Relaxed structures from a DFT study of one Cr atom on free-standing monolayer 1T-PtS2 with one S vacancy in the upper face

They can include metastable forms and reference structures, such as a clean host or a free molecule. Learned potentials proposed many of the starting structures, and made any amorphous part.

A slab (CrPt16S31, net moment 2 μB), relaxed in r2SCAN+rVV10:
48
Lattice="14.0943 0 0 -7.0471 12.206 0 0 0 16" pbc="T T F"
Cr 12.017 1.2 6.223
S 10.145 2.279 6.862
S 6.978 2.05 7.237
S -1.745 5.075 7.224
S 8.761 5.138 7.237
S 1.779 11.18 7.224
S -0.011 1.963 7.326
S 3.579 2.053 7.269
S 1.768 5.069 7.273
S 5.267 5.096 7.276
S -3.516 8.126 7.271
S 0.011 8.131 7.257
S 3.541 8.141 7.273
S 7.059 8.081 7.269
S -5.255 11.172 7.269
S -1.748 11.188 7.271
S 5.342 11.235 7.326
Pt 8.801 1.034 8.419
Pt 10.553 4.067 8.419
Pt 1.782 0.956 8.476
Pt 5.281 1.01 8.536
Pt 3.509 4.048 8.537
Pt -0.009 4.051 8.503
Pt 7.03 4.079 8.502
Pt -1.748 7.104 8.502
Pt 1.772 7.114 8.513
Pt 5.296 7.144 8.537
Pt 8.814 7.127 8.536
Pt -3.497 10.156 8.518
Pt 0.021 10.167 8.502
Pt 3.534 10.189 8.503
Pt 7.11 10.185 8.476
Pt 12.475 0.935 8.725
S 7.102 0.003 9.742
S 10.578 0.04 9.73
S 8.814 3.048 9.686
S 12.302 3.025 9.73
S 0.008 6.072 9.74
S 10.596 6.053 9.741
S 1.793 9.163 9.74
S 1.735 2.99 9.761
S 5.288 3.049 9.777
S 3.525 6.102 9.77
S 7.051 6.102 9.777
S -1.73 9.136 9.759
S -5.277 9.187 9.77
S 5.325 9.209 9.761
S -3.547 12.182 9.77

A slab (CrPt16S31, net moment 2 μB), relaxed in r2SCAN+rVV10:
48
Lattice="14.0943 0 0 -7.0471 12.206 0 0 0 16" pbc="T T F"
Cr 0.005 0.006 6.069
S 10.434 2.108 7.333
S 7.04 7.986 7.333
S 0 2.011 7.388
S 7.034 2.038 7.426
S 3.567 2.062 7.409
S -1.774 5.099 7.405
S 1.774 5.098 7.415
S 5.28 5.076 7.426
S 8.792 5.078 7.416
S -3.521 8.124 7.404
S 0.005 8.142 7.419
S 3.524 8.129 7.41
S -5.308 11.205 7.387
S -1.747 11.197 7.415
S 1.752 11.197 7.41
S 5.329 11.217 7.397
Pt 1.75 1.013 8.613
Pt 12.359 1.026 8.617
Pt -0.005 4.085 8.638
Pt -3.515 10.163 8.638
Pt 3.525 10.175 8.634
Pt 7.066 10.193 8.617
Pt 5.27 1.016 8.68
Pt 8.816 1.021 8.665
Pt 3.513 4.06 8.68
Pt 7.04 4.067 8.677
Pt 10.561 4.069 8.653
Pt -1.76 7.124 8.67
Pt 1.764 7.127 8.675
Pt 5.29 7.127 8.664
Pt 8.802 7.116 8.653
Pt 0.005 10.174 8.675
S 7.047 0.002 9.923
S 10.619 0.017 9.874
S 1.724 3.013 9.899
S 5.275 3.048 9.931
S 12.341 3.022 9.873
S 8.811 3.053 9.913
S -3.522 6.106 9.916
S -0.002 6.089 9.904
S 3.523 6.105 9.923
S 7.048 6.108 9.914
S -1.776 9.164 9.903
S 1.79 9.174 9.9
S 5.322 9.192 9.874
S 8.785 9.181 9.873
S -3.577 12.196 9.899

A slab (CrPt16S31), relaxed in r2SCAN+rVV10:
48
Lattice="14.0943 0 0 -7.0471 12.206 0 0 0 16" pbc="T T F"
S -0.002 2.05 6.481
S 3.578 2.082 6.509
S 10.512 2.082 6.509
S -1.77 5.115 6.536
S 1.766 5.115 6.536
S -0.002 8.149 6.536
S 7.045 8.087 6.505
S -5.261 11.21 6.496
S -1.793 11.236 6.51
S 1.79 11.236 6.511
S 5.259 11.209 6.498
S 7.046 2.071 6.555
S 5.301 5.123 6.572
S 8.789 5.123 6.572
S -3.522 8.153 6.575
S 3.518 8.153 6.575
Cr 7.046 10.181 7.284
Pt 1.704 1.031 7.695
Pt 12.386 1.031 7.695
Pt -0.002 10.208 7.748
Pt 5.261 1.043 7.797
Pt 8.829 1.043 7.798
Pt -0.002 4.08 7.754
Pt 3.513 4.076 7.791
Pt 7.045 4.095 7.828
Pt 10.578 4.076 7.791
Pt -1.755 7.137 7.804
Pt 1.751 7.137 7.804
Pt -3.511 10.191 7.81
Pt 3.507 10.19 7.811
Pt 5.253 7.156 7.861
Pt 8.838 7.156 7.86
S 3.455 0.039 9.019
S 7.045 0.017 9.02
S 10.636 0.039 9.02
S -1.731 3.01 8.981
S 1.727 3.01 8.981
S -0.002 6.104 9.042
S -1.74 9.204 9.019
S 1.736 9.204 9.02
S 5.271 3.068 9.056
S 8.819 3.069 9.056
S -3.51 6.097 9.051
S 3.506 6.097 9.051
S 7.045 6.139 9.091
S -4.896 9.039 9.358
S 4.891 9.038 9.359
Pt 7.045 9.654 9.519

A slab (CrPt16S31), relaxed in r2SCAN+rVV10:
48
Lattice="14.0943 0 0 -7.0471 12.206 0 0 0 16" pbc="T T F"
S 6.982 8.02 6.634
S -5.256 11.138 6.726
S -0.002 1.974 6.789
S 3.552 2.021 6.79
S 7.055 2.008 6.817
S 10.542 2.04 6.8
S 1.753 5.039 6.815
S 5.263 5.032 6.805
S -1.774 5.056 6.815
S 8.802 5.098 6.83
S -3.536 8.128 6.806
S -0.011 8.099 6.816
S 3.511 8.095 6.792
S 5.327 11.131 6.777
S -1.761 11.154 6.811
S 1.779 11.156 6.811
Cr 7.128 9.94 7.923
Pt 1.758 0.951 7.99
Pt 12.338 0.951 7.997
Pt -0.01 4.014 8.044
Pt 5.275 7.084 8.024
Pt 3.559 10.129 8.033
Pt 5.282 0.986 8.059
Pt 8.824 0.984 8.065
Pt 3.509 4.026 8.071
Pt 7.043 4.045 8.056
Pt 10.562 4.053 8.074
Pt -1.777 7.094 8.06
Pt 1.755 7.082 8.053
Pt 8.762 7.165 8.05
Pt 0.009 10.141 8.055
Pt -3.527 10.15 8.055
S 1.735 2.962 9.281
S 5.288 3.019 9.306
S 8.802 3.025 9.314
S 12.331 2.978 9.282
S -0.014 6.06 9.302
S 3.525 6.078 9.302
S 7.025 6.097 9.293
S 10.516 6.119 9.29
S -1.76 9.132 9.31
S 1.782 9.124 9.292
S 5.331 9.136 9.294
S -3.554 12.178 9.282
S 0.008 12.172 9.303
S 3.567 12.154 9.282
S -5.285 9.213 9.366
Pt 7.043 11.888 9.351

A slab (CrPt16S31, net moment 2 μB), relaxed in r2SCAN+rVV10:
48
Lattice="14.0943 0 0 -7.0471 12.206 0 0 0 16" pbc="T T F"
S 4.896 11.417 6.484
S 7.098 7.689 6.612
S 3.57 8.121 6.821
S 10.499 2.114 6.925
S 1.649 11.209 6.898
S 0.058 1.991 6.966
S 7.026 2.037 6.979
S 3.561 2.078 7.019
S 5.278 4.999 6.984
S 8.864 5.023 7.009
S -1.761 5.051 7.004
S 1.775 5.066 7.004
S -3.508 8.135 6.974
S -0.006 8.119 6.973
Cr 5.731 9.416 7.003
S -1.787 11.188 7.001
S -5.32 11.219 7.064
Pt 12.392 0.913 8.058
Pt 5.32 7.07 8.141
Pt 3.447 10.211 8.064
Pt 1.789 1.008 8.201
Pt 8.812 1.016 8.193
Pt 0.01 4.026 8.23
Pt 7.061 4.044 8.243
Pt -1.758 7.102 8.233
Pt 1.775 7.118 8.207
Pt 8.805 7.119 8.172
Pt -3.538 10.162 8.237
Pt -0.021 10.165 8.219
Pt 5.274 1.012 8.255
Pt 10.597 4.039 8.28
Pt 3.529 4.062 8.279
Pt 7.15 10.8 8.625
S 5.318 9.373 9.344
S 3.56 12.186 9.342
S 12.392 2.884 9.435
S 7.052 6.109 9.441
S 1.796 9.172 9.427
S 8.719 9.201 9.403
S 1.749 3.023 9.511
S 5.302 3.042 9.516
S 8.819 3.016 9.493
S -3.536 6.131 9.499
S 0.022 6.092 9.464
S 3.56 6.155 9.478
S -1.768 9.132 9.488
S -3.543 12.19 9.503
S 0.009 12.195 9.468

A slab (CrPt16S31), relaxed in r2SCAN+rVV10:
48
Lattice="14.0943 0 0 -7.0471 12.206 0 0 0 16" pbc="T T F"
Pt 12.265 1.399 6.471
S 0.341 2.098 6.631
S 10.152 2.153 6.661
S -1.774 5.023 6.92
S -5.254 11.154 6.925
S 5.315 11.225 6.9
S 3.575 2.035 7.004
S 6.988 2.013 7.031
S 1.775 5.073 6.979
S 5.265 5.104 7.03
S 8.785 5.086 7.007
S -3.526 8.099 6.974
S 0.005 8.115 6.975
S 7.04 8.115 7.002
S 3.537 8.171 7.013
S -1.756 11.178 7.01
S 1.747 11.182 6.981
Pt 1.729 0.917 8.145
Pt 0.005 3.991 8.139
Pt 8.771 1.012 8.215
Pt 10.547 4.001 8.169
Pt -1.759 7.065 8.2
Pt 1.77 7.106 8.227
Pt 8.801 7.114 8.247
Pt -3.52 10.135 8.215
Pt 0.002 10.144 8.241
Pt 3.539 10.223 8.221
Pt 7.095 10.286 8.182
Pt 5.26 0.989 8.294
Pt 3.502 4.038 8.262
Pt 7.02 4.068 8.259
Pt 5.292 7.165 8.276
Cr 12.7 0.726 8.747
S 1.706 2.951 9.435
S 12.357 2.951 9.416
S -0.008 6.018 9.432
S 10.6 0.048 9.465
S 5.265 3.04 9.525
S 8.8 3.035 9.465
S 10.591 6.036 9.456
S 3.517 6.1 9.496
S 7.043 6.108 9.509
S -1.76 9.097 9.47
S 1.782 9.15 9.476
S 8.783 9.189 9.451
S 5.331 9.262 9.474
S -3.615 12.152 9.483
S 0.004 12.161 9.529

A slab (CrPt16S31), relaxed in r2SCAN+rVV10:
48
Lattice="14.0943 0 0 -7.0471 12.206 0 0 0 16" pbc="T T F"
Pt 12.637 1.238 6.128
S 0.437 2.23 6.59
S -5.29 11.171 6.939
S 10.433 1.952 7.012
S 3.635 2.103 6.976
S -1.795 5.036 6.972
S 1.79 5.146 7.006
S -3.54 8.108 7.013
S 7.029 8.086 7.016
S 5.3 11.268 7.01
S 7.023 2.032 7.093
S 5.29 5.134 7.061
S 8.787 5.061 7.056
S -0.018 8.138 7.052
S 3.522 8.236 7.1
S -1.771 11.182 7.059
S 1.701 11.195 7.138
Pt 1.794 0.991 8.075
Pt 0.013 4.012 8.145
Pt -3.554 10.151 8.247
Pt 7.065 10.265 8.201
Pt 5.242 1.011 8.319
Pt 10.563 4.01 8.261
Pt 3.517 4.081 8.273
Pt 7.022 4.084 8.321
Pt -1.784 7.074 8.256
Pt 1.754 7.139 8.3
Pt 8.79 7.119 8.283
Pt 5.284 7.188 8.326
Pt -0.051 10.148 8.344
Pt 8.705 0.993 8.402
Pt 3.485 10.249 8.389
Cr 11.831 0.843 8.483
S 12.395 2.934 9.423
S 1.727 2.979 9.415
S -0.027 6.028 9.487
S 10.561 6.043 9.493
S 3.512 6.122 9.546
S -1.822 9.099 9.535
S 8.751 9.199 9.47
S 5.333 9.268 9.547
S -3.647 12.189 9.476
S 5.247 3.061 9.558
S 8.785 3.065 9.576
S 7.031 6.129 9.553
S 1.725 9.137 9.592
S -0.12 12.171 9.629
S 3.272 12.143 9.872

A slab (CrPt16S31), relaxed in r2SCAN+rVV10:
48
Lattice="14.0943 0 0 -7.0471 12.206 0 0 0 16" pbc="T T F"
S 10.48 2.137 6.635
S 5.205 11.176 6.726
S -0.093 2.013 6.778
S 3.522 2.044 6.799
S 7.04 2.022 6.829
S -1.813 5.106 6.792
S 1.703 5.074 6.81
S 5.236 5.08 6.816
S 8.751 5.119 6.804
S 3.471 8.142 6.81
S 7 8.106 6.788
S -3.581 8.155 6.814
S -0.05 8.153 6.815
S -5.358 11.208 6.788
S -1.802 11.202 6.814
S 1.738 11.192 6.806
Cr 12.071 1.05 7.924
Pt 1.681 1.032 7.996
Pt 8.85 1.023 8.05
Pt -0.076 4.047 8.033
Pt 10.522 4.084 8.024
Pt -3.587 10.195 8.043
Pt 6.97 10.195 7.988
Pt 5.255 1.02 8.073
Pt 3.466 4.059 8.064
Pt 7.007 4.072 8.056
Pt -1.813 7.133 8.053
Pt 1.709 7.115 8.054
Pt 5.237 7.126 8.058
Pt 8.757 7.142 8.07
Pt -0.036 10.185 8.059
Pt 3.485 10.173 8.054
S 3.44 0.025 9.281
S 7.066 0.026 9.29
S 1.673 3.027 9.281
S 12.271 3.01 9.293
S 5.244 3.058 9.314
S 8.792 3.062 9.292
S -0.058 6.088 9.291
S 3.469 6.1 9.302
S 6.996 6.105 9.305
S 10.527 6.102 9.301
S -1.814 9.176 9.301
S 1.72 9.151 9.309
S 5.255 9.182 9.281
S 8.723 9.209 9.28
Pt 13.802 0.148 9.351
S 3.553 12.164 9.365

A slab (CrPt16S31, net moment 2 μB), relaxed in r2SCAN+rVV10:
48
Lattice="14.0943 0 0 -7.0471 12.206 0 0 0 16" pbc="T T F"
S 10.398 2.094 6.599
S 7.011 7.96 6.598
S -0.028 2.01 6.675
S 7.015 2.015 6.697
S 3.556 2.055 6.662
S -1.798 5.068 6.678
S 1.737 5.069 6.683
S 5.25 5.071 6.697
S 8.772 5.067 6.692
S -3.559 8.118 6.678
S -0.024 8.126 6.675
S 3.505 8.126 6.689
S -5.323 11.18 6.676
S -1.791 11.179 6.683
S 1.741 11.182 6.689
S 5.29 11.194 6.692
Pt 1.735 1.004 7.881
Pt 5.246 1.004 7.94
Pt 8.779 1.006 7.945
Pt 12.308 1.023 7.892
Pt 3.49 4.045 7.94
Pt -0.034 4.054 7.917
Pt 7.013 4.051 7.938
Pt 10.529 4.056 7.929
Pt -1.791 7.105 7.923
Pt 1.736 7.108 7.928
Pt 5.258 7.103 7.944
Pt 8.775 7.094 7.929
Pt -3.556 10.153 7.917
Pt -0.026 10.159 7.928
Pt 3.509 10.165 7.925
Pt 7.037 10.151 7.892
S 10.577 -0.001 9.165
S 1.702 3.01 9.177
S 5.252 3.035 9.197
S 8.776 3.042 9.188
S 12.31 3.023 9.162
S -0.031 6.089 9.17
S 3.482 6.084 9.193
S 7.02 6.083 9.188
S 10.552 6.095 9.19
S -1.791 9.138 9.17
S 1.739 9.144 9.172
S 5.285 9.163 9.164
S 8.771 9.153 9.162
S -3.592 12.179 9.177
S -0.039 12.183 9.193
Cr 6.939 12.146 9.402

A slab (CrPt16S31, net moment 2 μB), relaxed in r2SCAN+rVV10:
48
Lattice="14.0943 0 0 -7.0471 12.206 0 0 0 16" pbc="T T F"
Cr 5.822 9.254 6.302
S 7.066 7.443 6.675
S 3.597 8.194 7.019
S 5.252 4.975 7.134
S 8.836 4.983 7.139
S 1.767 5.08 7.144
S -3.518 8.144 7.084
S -0.007 8.161 7.105
S -1.772 11.214 7.141
S -5.319 11.254 7.116
S 7.038 2.011 7.177
S -0.01 2.092 7.183
S 3.539 2.061 7.176
S 10.481 2.118 7.166
S -1.779 5.096 7.168
S 1.775 11.228 7.154
S 5.296 11.342 7.174
Pt 1.77 7.146 8.333
Pt 5.301 7.053 8.292
Pt 8.802 7.095 8.283
Pt -3.555 10.184 8.338
Pt 1.708 1.047 8.363
Pt 5.246 1.01 8.427
Pt 8.82 1.024 8.441
Pt 12.354 1.121 8.39
Pt 7.042 4.034 8.407
Pt -0.002 4.115 8.42
Pt 3.502 4.055 8.432
Pt -1.769 7.151 8.374
Pt -0.002 10.191 8.373
Pt 3.551 10.209 8.37
Pt 7.056 10.33 8.375
Pt 10.575 4.084 8.461
S 5.374 9.159 9.527
S 8.722 9.172 9.487
S 7.043 6.1 9.574
S -3.554 6.185 9.635
S 0.032 6.181 9.616
S 3.531 6.158 9.617
S -1.781 9.184 9.603
S 1.79 9.171 9.588
S -3.609 12.19 9.628
S 10.618 0.015 9.661
S 1.713 3.045 9.683
S 5.269 3.045 9.682
S -1.726 3.073 9.694
S 8.801 3.057 9.698
S -0.014 12.197 9.658
